Crystal record: MgGeN2O8 (C2/m)

This crystal was derived from MgGeP2O8 (C2/m; itself a constructed crystal) by replacing P by N.

Structure relaxed by r2SCAN in our DFT code. Also run on that structure: the hybrid HSE06 (our DFT code). Relaxed separately: PBEsol (our DFT code).

Computing times, on virtual CPUs of a shared AMD EPYC server
Method | k-points | One run
r2SCAN (our DFT code) | 6×6×4 | 30 s on 1 CPU
PBEsol (our DFT code) | 6×6×4 | 24 s on 1 CPU
MVS (VASP) | 6×6×4 | not given
HSE06 (our DFT code) | 4×4×3 | 42 s on 1 CPU
DD-RSH-CAM (our DFT code) | 4×4×3 | 66 s on 1 CPU
HSE06+BSE (VASP) | 8×8×6 | not given
One run is the wall time to compute the 12-atom cell from scratch, at fixed geometry with those k-points, plus any analysis of its bands, orbitals and charges, which differs between methods. One run of DD-RSH-CAM (our DFT code) leaves out the run for its permittivity. The time of a method with +BSE in its name includes its semilocal bands and screening, but not the run whose gap it borrows.

A machine-learned potential finds that this structure, once disturbed, distorts and gains at least 258 meV per atom.

The crystal is monoclinic (C2/m). Its primitive cell in POSCAR format:
MgGeN2O8
1.0
-0.0219 -2.4289 -3.7311
-0.0219 2.4289 -3.7311
6.2086 0 -0.0813
O Mg N Ge
8 1 2 1
Direct
0.2543 0.2543 0.4545
0.7457 0.7457 0.5455
0.2639 0.2639 0.0954
0.7361 0.7361 0.9046
0.7712 0.2863 0.7281
0.2288 0.7137 0.2719
0.7137 0.2288 0.2719
0.2863 0.7712 0.7281
0 0 0
0.3432 0.3432 0.2709
0.6568 0.6568 0.7291
0 0 0.5

At 0 K, r2SCAN finds it unstable, with imaginary vibration at the zone centre (down to 289i cm⁻¹).

Property | r2SCAN | HSE06 | PBEsol
Band gap (eV) | 2.62 | 3.89 | 1.89
Formation energy (eV/atom) | −0.702 | n/a | −0.773
Volume per atom (Å³) | 9.38 | n/a | 9.50
Harmonic-mean electron mass (m_e) | 0.499 | n/a | 0.459
Harmonic-mean hole mass (m_e) | 1.87 | n/a | n/a

In r2SCAN the gap is indirect; the valence edge is mainly O p. The hybrid DD-RSH-CAM in our DFT code disagrees on the band gap, giving 5.57 eV. The machine-learned potential MACE-MPA-0+D3(BJ) disagrees on the volume per atom, giving 10.30 Å³. Excitons were added by the Bethe-Salpeter equation (HSE06+BSE, in VASP), on r2SCAN bands moved rigidly to the gap of HSE06. In tests, such excitons' binding energies lay 10 to 90% above those of published calculations. The ions are held still. In a polar crystal their screening weakens the real binding, at times severalfold if it is well under 1 eV. The equation's k-mesh and limited bands can put its refractive index 5% off, or 10% near the absorption edge. HSE06's gap is often 1 to 3 eV too narrow in a wide-gap crystal, and about 1 eV in a thin film, which puts the excitons too low by as much, and an index up to 15% too high. In HSE06+BSE, the lowest direct exciton's binding energy is 0.82 eV, the lowest bright exciton's energy is 3.50 eV and the mean refractive index at 589 nm is 2.00. The binding energy counts from the smallest direct gap, and that exciton is dark or weak.